Relaxed point defects in SnS4Cs4 (P-43n)

Each is one defect in a periodic cell, named by the atoms that it adds and removes. Nearby atoms may have rearranged, and its site needn't be the most stable one. Unless it was free, the lattice is the bulk crystal's, which may come from another functional.

S in place of one Cs atom (Cs31S33Sn8, charge +1), loosely relaxed in r2SCAN+rVV10:
72
Lattice="13.9672 0 0 0 13.9672 0 0 0 13.9672" pbc="T T T"
Sn 10.436 7.034 0.019
Cs 9.134 12.047 1.128
Cs 4.806 2.149 1.185
S 4.722 5.645 1.325
S 9.015 8.523 1.264
S 1.395 1.43 1.378
S 2.129 8.483 1.399
S 12.533 12.657 1.353
S 11.731 5.756 1.572
Cs 12.805 9.178 1.893
Cs 1.2 4.951 1.989
Cs 8.019 5.103 1.994
S 8.399 1.601 2.197
Cs 11.899 2.294 2.205
Cs 5.699 8.97 2.156
Cs 2.034 11.878 2.193
S 5.427 12.825 2.454
Sn 7.116 0.14 3.503
S 5.896 3.712 4.519
Cs 9.176 9.323 4.617
Cs 2.055 1.34 4.84
Cs 12.07 12.751 4.783
S 8.407 12.707 4.913
Cs 2.241 8.017 4.963
S 5.831 1.745 5.108
Cs 11.621 5.89 5.183
S 7.503 4.764 5.389
S 12.66 9.182 5.414
S 1.101 4.903 5.503
S 12.615 1.992 5.646
S 5.708 8.437 5.642
S 1.505 11.878 5.65
Cs 4.984 11.78 5.852
Cs 9.305 1.936 6.038
Sn 6.801 6.752 6.86
Sn 0.031 10.473 6.927
Sn 13.905 3.479 7.008
S 9.002 7.435 7.412
Cs 8.932 11.664 8.202
S 1.529 2.254 8.344
S 12.473 11.71 8.325
Cs 5.045 2.407 8.362
S 1.376 9.131 8.385
S 12.43 4.638 8.503
S 5.662 5.841 8.699
Cs 2.128 5.8 8.814
Cs 11.972 8.07 8.928
S 5.475 12.628 9.131
Cs 1.916 12.866 9.106
Cs 12.139 1.069 9.2
S 8.519 1.194 9.209
Cs 4.681 9.21 9.166
Cs 9.064 4.619 9.351
Sn 6.949 13.911 10.515
Cs 8.093 8.818 11.707
S 5.647 1.474 11.835
Cs 2.13 2.245 11.821
Cs 11.793 11.847 11.803
S 8.247 12.366 11.821
Cs 5.778 5.044 11.987
Cs 1.08 9.224 11.956
Cs 12.781 4.907 12.061
S 2.134 5.755 12.396
S 11.706 8.391 12.468
S 1.328 12.66 12.549
S 12.567 1.481 12.611
S 9.152 5.504 12.643
S 4.784 8.585 12.578
Cs 9.153 1.911 12.79
Cs 4.751 12.117 12.953
Sn 3.432 7.1 13.899
Sn 13.945 0.072 13.96

S in place of one Cs atom (Cs31S33Sn8, charge -1), relaxed in r2SCAN+rVV10:
72
Lattice="13.9672 0 0 0 13.9672 0 0 0 13.9672" pbc="T T T"
Sn 10.491 6.939 0.102
Cs 9.166 11.962 1.058
S 4.814 5.547 1.188
S 1.393 1.402 1.34
Cs 4.858 2.042 1.322
S 12.618 12.576 1.35
S 2.185 8.374 1.387
S 9.171 8.427 1.435
S 11.889 5.638 1.558
Cs 12.868 9.12 1.943
Cs 1.422 4.87 2.037
S 8.394 1.425 2.146
Cs 2.221 11.828 2.128
S 5.732 12.382 2.087
Cs 11.84 2.183 2.168
Cs 5.814 8.831 2.181
Cs 7.952 5.036 2.333
Sn 7.04 13.876 3.436
S 5.52 1.212 4.725
S 8.555 12.557 4.749
Cs 1.971 1.258 4.812
Cs 12.071 12.744 4.802
Cs 9.229 9.149 4.863
Cs 2.435 7.998 4.996
Cs 11.703 5.832 5.069
S 2.976 4.529 5.349
S 0.964 4.914 5.506
S 12.742 9.081 5.456
S 1.516 11.817 5.587
S 12.35 2.082 5.719
S 8.411 5.583 5.718
S 5.778 8.545 5.656
Cs 8.808 2.149 5.773
Cs 5.042 11.866 5.808
Sn 0.096 10.427 6.927
Sn 7.023 7.029 7.01
Sn 13.772 3.376 7.122
Cs 5.048 2.507 7.806
Cs 8.884 11.847 8.12
S 1.467 2.186 8.312
S 12.535 11.704 8.302
S 8.51 8.406 8.356
S 1.474 9.138 8.4
S 12.502 4.732 8.592
S 5.712 5.826 8.596
Cs 2.276 5.783 8.684
Cs 11.914 8.137 8.927
S 8.392 1.474 9.119
Cs 4.918 9.256 9.135
Cs 1.939 12.833 9.081
S 5.436 12.766 9.098
Cs 11.867 1.013 9.207
Cs 9.107 4.895 9.257
Sn 6.932 0.102 10.427
S 8.34 12.526 11.661
Cs 2.199 2.213 11.8
Cs 8.171 8.859 11.818
Cs 11.814 11.759 11.803
S 5.635 1.511 11.868
Cs 5.854 5.013 11.858
Cs 1.131 9.157 11.928
Cs 12.845 4.842 12.121
S 2.185 5.726 12.318
S 11.756 8.309 12.531
S 1.381 12.608 12.525
S 12.568 1.379 12.572
S 4.814 8.575 12.55
Cs 9.116 1.929 12.816
S 9.166 5.44 12.758
Cs 4.845 12.081 12.764
Sn 3.503 7.041 13.84
Sn 0.014 0.009 13.933

S in place of one Cs atom (Cs31S33Sn8, charge -3), loosely relaxed in r2SCAN+rVV10:
72
Lattice="13.9672 0 0 0 13.9672 0 0 0 13.9672" pbc="T T T"
S 9.048 8.411 1.242
S 12.296 12.487 1.207
S 1.827 8.776 1.276
S 0.831 1.398 1.541
S 11.81 5.668 1.511
S 4.693 2.821 1.591
S 4.671 6.322 1.562
Cs 8.802 12.175 1.563
Cs 1.426 4.808 1.938
Cs 12.526 9.188 2.01
Cs 7.791 4.97 2.109
Cs 1.936 12.047 2.15
S 5.3 12.793 2.086
Cs 11.532 2.215 2.222
Cs 5.9 9.39 2.19
S 8.261 1.513 2.257
Sn 5.914 1.099 2.655
Cs 2.12 1.204 4.72
Cs 4.8 4.658 4.678
Cs 2.347 8.137 4.805
Cs 9.356 8.809 4.788
Cs 12.228 12.684 4.775
S 8.999 11.996 4.873
S 5.522 1.305 5.03
Cs 11.788 5.69 5.102
S 1.335 4.863 5.511
S 12.855 9.058 5.511
Cs 5.688 11.899 5.505
Cs 8.884 1.371 5.636
S 5.802 8.17 5.567
S 12.547 2.118 5.657
S 8.329 5.153 5.7
S 1.753 11.715 5.695
Sn 0.073 3.447 6.982
Sn 7.093 6.74 7.006
Sn 0.255 10.359 6.995
Cs 9.197 11.536 8.086
Cs 5.176 2.182 8.151
S 1.617 2.172 8.302
S 8.599 8.092 8.302
S 1.564 8.959 8.422
S 12.78 11.62 8.449
S 12.694 4.715 8.527
S 5.686 5.594 8.582
Cs 11.992 8.046 8.895
S 5.668 12.504 8.939
Cs 2.248 5.686 9.02
Cs 4.963 9.133 8.968
S 8.769 1.035 9.132
Cs 12.27 1.007 9.144
Cs 2.177 12.857 9.115
Cs 9.188 4.515 9.181
Sn 7.102 13.794 10.349
S 5.724 1.441 11.476
Cs 8.049 8.78 11.742
Cs 11.563 11.791 11.797
Cs 0.977 9.391 11.859
S 8.177 12.323 11.913
Cs 12.882 4.766 12.084
Cs 5.675 4.938 12.323
S 11.729 8.245 12.427
S 4.646 8.813 12.47
S 1.196 12.849 12.505
S 12.217 1.425 12.567
S 9.148 5.366 12.629
S 2.165 5.852 12.551
Cs 2.687 2.203 12.756
Cs 4.669 12.289 12.76
Cs 8.848 1.847 12.905
Sn 13.625 0.068 13.919
Sn 10.428 6.907 13.95
Sn 3.337 7.452 13.943

S in place of one Cs atom (Cs31S33Sn8, charge -2, atomic moments summing to 0.6 μB), loosely relaxed in r2SCAN+rVV10:
72
Lattice="13.9672 0 0 0 13.9672 0 0 0 13.9672" pbc="T T T"
Sn 10.488 6.944 0.116
S 4.87 5.575 1.141
Cs 9.172 11.972 1.058
Cs 4.824 2.07 1.342
S 1.376 1.372 1.369
S 2.224 8.398 1.369
S 9.166 8.445 1.437
S 12.612 12.534 1.357
S 11.862 5.64 1.589
Cs 1.467 4.867 1.948
Cs 12.898 9.086 1.981
S 8.373 1.426 2.129
S 5.72 12.38 2.063
Cs 11.848 2.172 2.224
Cs 5.822 8.839 2.199
Cs 2.221 11.853 2.166
Cs 7.981 5.035 2.344
Sn 7.026 13.871 3.42
S 5.495 1.199 4.703
S 8.524 12.534 4.732
Cs 12.055 12.727 4.816
Cs 1.882 1.363 4.889
Cs 9.267 9.129 4.874
Cs 2.466 8.037 4.978
S 3.114 4.613 5.146
Cs 11.798 5.737 5.148
S 1.088 4.992 5.275
S 12.736 9.051 5.478
S 1.495 11.824 5.597
S 12.217 2.013 5.718
S 8.444 5.628 5.717
S 5.807 8.59 5.665
Cs 8.767 2.166 5.779
Cs 5.01 11.888 5.812
Sn 0.084 10.416 6.933
Sn 7.026 7.044 7.01
Sn 13.766 3.409 7.138
Cs 4.998 2.511 7.781
Cs 8.892 11.861 8.106
S 12.518 11.684 8.31
S 1.497 2.109 8.45
S 8.485 8.426 8.382
S 1.459 9.118 8.403
Cs 2.229 5.72 8.574
S 5.682 5.836 8.561
S 12.408 4.722 8.764
Cs 11.901 8.101 8.941
S 8.386 1.471 9.123
Cs 4.886 9.243 9.124
S 5.455 12.742 9.106
Cs 1.942 12.799 9.09
Cs 11.906 1.042 9.18
Cs 9.073 4.894 9.254
Sn 6.935 0.099 10.433
S 8.347 12.522 11.666
Cs 2.19 2.205 11.818
Cs 5.848 5.002 11.814
Cs 8.187 8.879 11.821
Cs 11.82 11.768 11.784
S 5.644 1.498 11.89
Cs 1.128 9.142 11.923
Cs 12.866 4.824 12.164
S 2.219 5.749 12.29
S 4.844 8.595 12.528
S 1.381 12.585 12.549
S 12.557 1.349 12.591
S 11.761 8.316 12.556
Cs 9.132 1.948 12.803
S 9.145 5.464 12.766
Cs 4.835 12.079 12.756
Sn 3.532 7.063 13.816
Sn 0.002 13.951 13.951

S in place of one Sn atom (Cs32S33Sn7, charge +2), relaxed in r2SCAN+rVV10:
72
Lattice="13.9672 0 0 0 13.9672 0 0 0 13.9672" pbc="T T T"
S 0.015 0.007 0.001
S 1.17 1.164 1.161
Cs 4.895 1.959 1.162
Cs 9.069 11.988 1.164
S 12.823 12.817 1.156
S 4.793 5.471 1.335
S 9.21 8.469 1.35
S 11.834 5.624 1.474
S 2.167 8.324 1.475
Cs 1.174 4.888 1.952
Cs 12.819 9.062 1.98
Cs 8.137 5.065 2.15
S 5.632 12.48 2.15
S 8.33 1.463 2.154
Cs 11.723 2.244 2.249
Cs 5.852 8.877 2.171
Cs 2.251 11.714 2.254
Sn 6.973 13.958 3.493
S 5.47 1.344 4.773
Cs 4.82 4.834 4.825
Cs 9.118 9.126 4.838
S 8.468 12.608 4.787
Cs 1.957 1.157 4.892
Cs 11.98 12.804 4.899
Cs 11.783 5.844 5.07
Cs 2.148 8.127 5.083
S 1.329 4.776 5.464
S 12.598 9.194 5.498
S 12.478 2.141 5.638
S 8.343 5.605 5.582
S 5.578 8.371 5.605
S 1.453 11.819 5.638
Cs 8.874 2.167 5.837
Cs 5.064 11.802 5.851
Sn 13.951 3.496 6.974
Sn 6.962 6.978 6.976
Sn 13.951 10.48 6.997
Cs 5.073 2.158 8.125
Cs 8.882 11.794 8.134
S 1.461 2.158 8.326
S 12.479 11.827 8.342
S 5.587 5.589 8.359
S 8.352 8.354 8.36
S 12.604 4.786 8.473
S 1.339 9.193 8.492
Cs 2.156 5.841 8.873
Cs 11.791 8.129 8.905
Cs 11.992 1.167 9.081
Cs 9.125 4.832 9.116
Cs 4.83 9.127 9.139
Cs 1.963 12.815 9.075
S 8.482 1.346 9.188
S 5.48 12.615 9.2
Sn 6.985 -0.001 10.481
Cs 2.264 2.256 11.712
Cs 11.729 11.721 11.73
S 5.647 1.48 11.826
Cs 5.859 5.083 11.792
Cs 8.144 8.89 11.8
S 8.34 12.494 11.821
Cs 12.825 4.899 11.983
Cs 1.181 9.086 12.003
S 2.167 5.646 12.477
S 11.847 8.334 12.496
S 9.219 5.484 12.601
S 4.802 8.489 12.623
S 12.829 1.165 12.809
Cs 9.084 1.967 12.81
Cs 4.897 11.998 12.809
S 1.176 12.817 12.814
Sn 3.512 6.983 13.96
Sn 10.504 6.978 13.962

Cs in place of one S atom (Cs33S31Sn8, charge +1), loosely relaxed in r2SCAN+rVV10:
72
Lattice="13.9672 0 0 0 13.9672 0 0 0 13.9672" pbc="T T T"
Sn 10.484 6.936 0.145
Sn 3.392 6.977 0.118
Cs 0.888 4.095 0.841
Cs 4.939 1.902 1.193
Cs 9.073 11.934 1.191
S 12.475 12.688 1.204
S 1.643 0.996 1.47
S 1.987 8.294 1.548
S 9.145 8.381 1.508
S 4.496 5.411 1.561
S 11.807 5.616 1.662
Cs 12.663 9.365 1.919
Cs 2.2 11.681 2.122
S 8.35 1.416 2.175
Cs 11.712 2.089 2.188
Cs 7.99 4.968 2.186
Cs 5.861 8.872 2.267
S 5.635 12.421 2.285
Sn 7.019 13.931 3.538
Cs 0.423 6.213 3.705
Cs 12.084 12.922 4.776
Cs 1.969 1.057 4.904
S 5.568 1.36 4.856
S 8.518 12.592 4.859
Cs 4.678 4.707 5.01
Cs 9.284 9.17 4.955
Cs 2.658 8.582 5.213
Cs 11.219 5.649 5.43
S 12.622 2.315 5.485
S 12.849 8.806 5.458
S 1.417 11.742 5.556
S 7.979 5.344 5.682
S 5.877 8.588 5.772
Cs 9.034 2.009 5.897
Cs 5.073 11.963 5.941
Sn 0.216 3.836 6.726
Sn 13.95 10.367 6.924
Sn 6.967 6.956 7.129
Cs 5.198 2.203 8.214
S 1.618 2.311 8.158
Cs 8.847 11.694 8.207
S 12.377 11.675 8.154
S 12.557 4.703 8.458
S 5.414 5.746 8.487
S 8.559 8.132 8.469
S 1.433 9.212 8.464
Cs 12.292 1.239 8.974
Cs 2.03 5.838 9.019
Cs 11.943 8.084 9.024
Cs 1.907 12.828 8.97
S 8.627 1.204 9.215
Cs 9.077 4.688 9.298
S 5.458 12.674 9.264
Cs 4.87 9.18 9.373
Sn 7.05 13.944 10.541
Cs 2.336 2.055 11.534
Cs 11.793 11.847 11.688
Cs 12.69 5.008 11.821
S 5.812 1.559 11.851
Cs 5.808 5.102 11.94
Cs 8.163 8.847 11.922
S 8.311 12.383 11.855
Cs 1.148 9.161 12.051
S 2.247 5.753 12.346
S 1.309 12.594 12.397
S 11.745 8.345 12.613
S 12.904 1.728 12.684
Cs 9.334 1.828 12.826
S 9.179 5.428 12.776
S 4.821 8.498 12.89
Cs 4.804 12.104 12.882
Sn 0.083 0.014 13.914

Cs in place of one S atom (Cs33S31Sn8, charge +3), relaxed in r2SCAN+rVV10:
72
Lattice="13.9672 0 0 0 13.9672 0 0 0 13.9672" pbc="T T T"
Sn 3.499 6.943 0.034
Cs 4.846 1.949 1.145
Cs 9.111 12.053 1.119
S 1.372 1.361 1.356
S 4.825 5.512 1.411
S 2.124 8.293 1.448
S 9.259 8.456 1.366
S 12.588 12.575 1.401
S 11.79 5.531 1.453
Cs 1.112 4.77 1.867
Cs 12.806 9.12 1.88
Cs 11.712 2.082 2.02
Cs 5.959 8.915 2.014
Cs 2.151 11.844 1.988
Cs 8.139 5.012 2.072
S 8.292 1.474 2.152
S 5.576 12.444 2.22
Sn 6.963 13.946 3.467
Cs 2.761 9.133 4.589
Cs 2.06 1.029 4.708
S 5.521 1.357 4.818
Cs 4.995 4.796 4.754
Cs 11.388 5.806 4.823
Cs 9.172 9.207 4.821
S 8.482 12.634 4.79
Cs 12.02 12.759 4.825
S 12.71 2.4 5.362
S 12.798 8.957 5.404
S 5.772 8.441 5.544
S 8.254 5.489 5.633
Cs 8.949 2.086 5.747
S 1.39 11.931 5.737
Cs 5.144 11.94 5.932
Cs 0.913 6.45 6.079
Sn 0.032 10.363 6.948
Sn 6.968 6.98 6.995
Sn 13.592 3.073 7.377
Cs 5.139 2.153 8.139
Cs 8.819 11.711 8.106
S 1.642 2.315 8.176
S 5.446 5.642 8.281
S 1.449 8.933 8.274
S 12.462 11.536 8.35
S 12.653 4.929 8.38
S 8.372 8.274 8.419
S 8.368 1.396 9.031
Cs 11.714 8.186 9.026
Cs 4.876 9.169 9.134
Cs 1.92 12.754 9.148
Cs 9.048 4.805 9.176
S 5.477 12.605 9.24
Cs 11.559 0.572 9.521
Cs 2.325 5.776 9.461
Sn 7.019 0.012 10.459
S 8.539 12.558 11.656
S 5.687 1.474 11.809
Cs 5.85 5.019 11.845
Cs 2.23 2.05 11.861
Cs 8.131 8.939 11.859
Cs 12.774 4.771 12.034
Cs 1.203 9.102 11.992
Cs 11.856 11.573 12.001
S 11.882 8.21 12.473
S 4.742 8.384 12.546
S 12.572 1.379 12.589
S 9.148 5.51 12.594
S 1.361 12.562 12.557
S 2.136 5.472 12.678
Cs 9.084 1.987 12.832
Cs 4.884 12.01 12.793
Sn 13.945 13.943 13.948
Sn 10.501 6.939 13.957

Cs in place of one S atom (Cs33S31Sn8, charge -1), loosely relaxed in r2SCAN+rVV10:
72
Lattice="13.9672 0 0 0 13.9672 0 0 0 13.9672" pbc="T T T"
Sn 0.193 0.16 0.221
Cs 9.123 12.031 1.069
Cs 4.766 1.916 1.197
S 9.161 8.454 1.171
S 4.829 5.445 1.291
S 11.828 5.684 1.333
S 2.132 8.198 1.535
S 12.571 12.732 1.567
Cs 11.37 2.221 1.683
Cs 1.062 4.818 1.844
Cs 12.747 9.221 1.812
S 8.113 1.406 1.944
Cs 8.222 5.019 2.102
Cs 5.858 8.906 2.09
S 5.449 12.451 2.137
Cs 2.072 11.54 2.174
Sn 6.872 13.925 3.391
Cs 0.765 1.163 3.752
S 5.471 1.394 4.699
Cs 9.227 9.113 4.686
S 8.33 12.541 4.686
Cs 4.825 4.844 4.792
S 11.927 2.482 4.881
Cs 11.899 5.832 4.942
Cs 11.773 12.939 4.934
Cs 2.045 7.925 5.109
S 1.452 4.442 5.279
S 12.679 9.272 5.417
S 8.324 5.671 5.541
S 5.545 8.407 5.503
S 1.411 12.016 5.561
Cs 8.753 2.176 5.791
Cs 5 11.74 5.755
Cs 2.815 0.88 6.61
Sn 13.851 3.014 6.72
Sn 6.986 7.112 6.906
Sn 0.018 10.623 6.925
S 12.575 4.701 8.129
Cs 8.975 11.917 8.062
S 8.434 8.52 8.191
S 12.483 11.848 8.342
S 5.612 5.871 8.41
S 1.406 9.285 8.356
Cs 5.273 2.555 8.516
Cs 1.973 5.713 8.709
Cs 11.902 8.09 8.744
Cs 9.232 4.879 8.972
S 5.407 12.784 9.04
Cs 4.799 9.243 9.13
S 8.525 1.345 9.176
Cs 12.184 1.276 9.207
S 1.842 2.434 9.173
Cs 1.754 12.904 9.559
Sn 6.983 13.946 10.432
Cs 12.902 4.709 11.688
Cs 8.136 8.854 11.656
S 8.307 12.366 11.657
Cs 5.801 5.052 11.791
S 5.76 1.449 11.89
Cs 1.17 9.062 11.921
Cs 11.92 11.909 11.936
Cs 2.34 2.195 12.217
S 11.785 8.329 12.292
S 2.173 5.661 12.437
S 12.682 1.295 12.539
S 9.175 5.445 12.491
Cs 9.201 1.9 12.606
S 4.796 8.479 12.641
Cs 4.818 12.012 12.751
S 1.368 12.387 12.843
Sn 10.507 6.966 13.79
Sn 3.481 6.956 13.955

Cs in place of one S atom (Cs33S31Sn8, charge +2, atomic moments summing to 0.6 μB), loosely relaxed in r2SCAN+rVV10:
72
Lattice="13.9672 0 0 0 13.9672 0 0 0 13.9672" pbc="T T T"
Sn 3.511 6.935 0.046
Cs 9.137 12.071 1.111
Cs 4.858 1.95 1.16
S 1.44 1.326 1.343
S 9.247 8.487 1.335
S 4.82 5.511 1.448
S 2.147 8.329 1.424
S 12.614 12.567 1.428
S 11.766 5.549 1.472
Cs 1.075 4.74 1.875
Cs 12.82 9.107 1.898
Cs 5.943 8.922 2.042
Cs 11.752 2.108 2.054
Cs 8.138 5.027 2.094
Cs 2.184 11.845 2.065
S 8.329 1.489 2.154
S 5.647 12.454 2.183
Sn 7.007 13.953 3.468
Cs 2.663 8.881 4.686
Cs 2.029 1.108 4.775
S 5.549 1.345 4.809
Cs 4.933 4.763 4.808
Cs 9.222 9.211 4.815
S 8.534 12.638 4.78
Cs 11.329 5.834 4.886
Cs 12.114 12.995 4.885
S 12.929 2.765 5.195
S 12.846 8.887 5.381
S 5.802 8.493 5.549
S 8.179 5.46 5.62
Cs 9.051 2.103 5.747
S 1.44 11.865 5.677
Cs 5.106 11.939 5.886
Cs 0.856 6.043 6.081
Sn 0.054 10.321 6.911
Sn 6.959 6.99 6.995
Sn 13.342 2.811 7.577
S 1.738 2.622 8.009
Cs 5.109 2.191 8.131
Cs 8.786 11.69 8.081
S 1.45 8.887 8.245
S 5.433 5.692 8.308
S 12.481 11.546 8.278
S 12.615 4.957 8.406
S 8.41 8.264 8.393
S 8.312 1.426 9.02
Cs 11.773 8.17 9.004
Cs 1.824 12.991 9.042
Cs 4.839 9.167 9.124
Cs 9.112 4.819 9.155
S 5.452 12.598 9.23
Cs 2.261 5.785 9.465
Cs 11.376 0.39 9.703
Sn 6.992 0.013 10.442
S 8.541 12.562 11.628
S 5.674 1.445 11.837
Cs 2.195 2.068 11.781
Cs 5.839 5.003 11.81
Cs 8.141 8.928 11.828
Cs 12.76 4.77 11.999
Cs 1.236 9.084 11.958
Cs 11.873 11.519 12.061
S 11.897 8.193 12.475
S 1.335 12.545 12.524
S 12.584 1.388 12.64
S 9.127 5.519 12.605
S 4.779 8.362 12.558
S 2.152 5.46 12.698
Cs 9.078 2.003 12.839
Cs 4.838 12.005 12.781
Sn 10.5 6.942 13.959
Sn 0.002 13.933 13.965

Sn in place of one S atom (Cs32S31Sn9, charge -2), relaxed in r2SCAN+rVV10:
72
Lattice="13.9672 0 0 0 13.9672 0 0 0 13.9672" pbc="T T T"
Sn 13.92 13.927 0.066
Cs 9.155 12.096 1.141
S 4.971 5.582 1.189
Cs 4.77 2.034 1.274
S 9.206 8.529 1.3
S 1.388 1.31 1.417
S 2.296 8.422 1.357
Cs 1.172 4.83 1.55
S 11.773 5.64 1.466
S 12.593 12.497 1.462
Cs 12.907 9.028 2
Cs 8.253 5.062 2.143
Cs 5.883 8.978 2.109
S 5.65 12.521 2.137
S 8.373 1.517 2.197
Cs 2.163 11.823 2.219
Cs 12.004 2.222 2.46
Sn 6.997 0.025 3.491
Cs 5.116 4.898 4.613
S 5.49 1.345 4.799
Cs 9.212 9.149 4.799
S 8.448 12.586 4.792
Cs 1.883 1.006 4.894
Cs 2.271 8.281 4.937
Cs 11.991 12.695 4.905
Cs 11.868 5.756 5.12
Sn 1.595 4.734 5.198
S 12.592 9.111 5.512
S 8.455 5.689 5.609
S 5.712 8.476 5.561
S 1.449 11.732 5.702
Cs 5.012 11.87 5.824
S 12.258 1.886 5.917
Cs 8.859 2.191 5.872
Sn 13.946 3.398 6.967
Sn 7.031 7.054 6.972
Sn 13.94 10.381 7.03
Cs 4.744 2.28 8.046
Cs 8.906 11.91 8.155
S 5.645 5.682 8.347
S 8.398 8.458 8.359
S 12.438 11.655 8.417
S 1.343 9.067 8.491
S 1.256 1.997 8.604
S 12.458 4.616 8.587
Cs 2.084 5.705 8.838
Cs 11.835 7.981 8.896
Cs 9.111 4.84 9.118
Cs 4.78 9.137 9.08
Cs 11.945 1.107 9.241
S 8.322 1.449 9.18
Cs 1.879 12.734 9.156
S 5.424 12.656 9.162
Sn 6.878 0.066 10.48
Cs 5.862 5.027 11.717
Cs 8.208 8.981 11.773
Cs 11.775 11.799 11.837
S 8.281 12.548 11.768
S 5.55 1.494 11.877
Cs 2.105 2.141 11.866
Cs 12.851 4.79 11.993
Cs 1.176 9.141 11.964
S 2.304 5.722 12.322
S 11.852 8.339 12.457
S 4.918 8.558 12.517
S 9.167 5.546 12.578
S 1.303 12.553 12.596
S 12.485 1.367 12.74
Cs 9.091 1.991 12.827
Cs 4.764 12.059 12.812
Sn 3.605 7.054 13.847
Sn 10.508 7.008 13.931

Sn in place of one S atom (Cs32S31Sn9, charge -1, atomic moments summing to 0.4 μB), relaxed in r2SCAN+rVV10:
72
Lattice="13.9672 0 0 0 13.9672 0 0 0 13.9672" pbc="T T T"
Sn 13.926 13.939 0.068
Cs 9.15 12.086 1.143
Cs 4.783 2.003 1.243
S 4.932 5.56 1.193
S 9.216 8.517 1.316
S 1.371 1.337 1.433
S 2.272 8.389 1.363
S 11.781 5.631 1.479
S 12.596 12.522 1.469
Cs 1.179 4.85 1.593
Cs 12.888 9.053 1.991
Cs 8.241 5.074 2.124
Cs 5.886 8.973 2.09
S 8.348 1.527 2.202
Cs 2.168 11.814 2.194
S 5.645 12.516 2.157
Cs 11.885 2.172 2.339
Sn 6.995 0.021 3.497
Cs 5.173 4.854 4.605
S 5.491 1.332 4.817
Cs 9.193 9.163 4.802
S 8.464 12.611 4.801
Cs 1.898 0.982 4.901
Cs 2.284 8.365 4.925
Cs 12.004 12.719 4.907
Cs 11.813 5.774 5.116
Sn 1.564 4.764 5.217
S 5.698 8.449 5.54
S 12.59 9.115 5.515
S 8.44 5.669 5.615
S 1.452 11.727 5.706
S 12.361 1.984 5.808
Cs 5.038 11.861 5.831
Cs 8.895 2.178 5.867
Sn 13.934 3.413 7.037
Sn 7.011 7.041 6.963
Sn 13.934 10.384 7.032
Cs 4.823 2.222 8.084
Cs 8.9 11.881 8.161
S 5.583 5.659 8.291
S 8.366 8.427 8.37
S 12.449 11.675 8.412
S 1.339 9.056 8.475
S 1.297 2.034 8.59
S 12.453 4.636 8.592
Cs 2.088 5.727 8.87
Cs 11.809 8.005 8.917
Cs 9.086 4.841 9.134
Cs 4.788 9.155 9.085
Cs 11.942 1.094 9.22
S 8.345 1.436 9.166
Cs 1.883 12.739 9.173
S 5.434 12.657 9.165
Sn 6.904 0.056 10.48
Cs 5.865 5.038 11.708
Cs 8.206 8.981 11.788
Cs 11.781 11.793 11.848
S 8.301 12.542 11.77
S 5.567 1.5 11.852
Cs 2.122 2.136 11.882
Cs 12.832 4.787 12.013
Cs 1.175 9.152 11.97
S 2.269 5.698 12.349
S 11.861 8.329 12.47
S 4.896 8.539 12.512
S 9.177 5.545 12.588
S 1.324 12.57 12.619
S 12.504 1.365 12.714
Cs 9.092 1.987 12.82
Cs 4.787 12.055 12.812
Sn 3.588 7.043 13.845
Sn 10.516 7.005 13.941

Sn in place of one Cs atom (Cs31S32Sn9, charge +3), relaxed in r2SCAN+rVV10:
72
Lattice="13.9672 0 0 0 13.9672 0 0 0 13.9672" pbc="T T T"
Sn 10.491 6.916 0.049
Sn 4.673 0.889 1.006
Cs 9.404 11.853 1.11
S 2.255 1.082 1.199
S 4.765 5.276 1.211
S 11.886 5.559 1.436
S 2.232 8.204 1.397
S 9.21 8.379 1.457
S 12.974 12.75 1.485
Cs 1.281 4.655 1.721
Cs 12.88 9.047 1.923
S 5.654 12.797 1.985
Cs 8.081 4.754 2.075
Cs 5.861 8.576 2.138
Cs 12.163 2.221 2.251
Cs 2.218 11.507 2.28
S 9.068 0.957 2.734
S 5.392 2.257 2.871
Sn 6.917 0.412 3.493
Cs 4.616 5.069 4.715
Cs 2.034 1.182 4.802
Cs 11.847 12.778 4.783
Cs 11.769 5.828 4.948
Cs 9.103 9.01 4.86
Cs 1.952 8.126 5
S 1.208 4.77 5.313
S 8.253 5.615 5.522
S 12.514 9.186 5.475
S 12.567 1.961 5.647
S 5.478 8.369 5.597
S 1.261 11.91 5.566
S 6.827 13.797 5.741
Cs 9.222 2.38 6.215
Cs 4.525 11.459 6.477
Sn 13.941 3.465 6.896
Sn 6.875 6.961 6.951
Sn 13.828 10.537 6.957
Cs 5.133 2.121 7.849
S 1.564 2.263 8.244
S 12.497 4.726 8.341
S 5.538 5.539 8.325
S 8.223 8.42 8.318
S 12.284 11.832 8.288
Cs 8.66 11.885 8.257
S 1.314 9.292 8.406
Cs 2.061 5.838 8.761
Cs 11.758 8.123 8.865
Cs 1.738 12.896 9.061
Cs 9.103 5.061 9.235
Cs 12.15 1.228 9.281
Cs 4.713 8.842 9.309
S 5.234 12.966 9.647
S 7.982 1.898 9.949
Sn 6.887 0.068 10.947
Cs 2.438 2.256 11.605
Cs 11.922 11.709 11.742
Cs 5.9 4.851 11.802
Cs 8.228 8.83 11.821
Cs 12.821 4.95 11.909
S 8.388 12.491 11.914
Cs 1.117 8.951 11.971
S 2.198 5.626 12.283
S 1.505 12.374 12.437
S 11.733 8.347 12.511
S 4.989 8.265 12.624
S 9.171 5.436 12.675
S 13.116 1.599 12.77
Cs 4.788 11.562 12.817
S 5.686 1.446 12.86
Cs 9.475 1.962 13.184
Sn 0.345 13.839 13.837
Sn 3.533 6.835 13.866
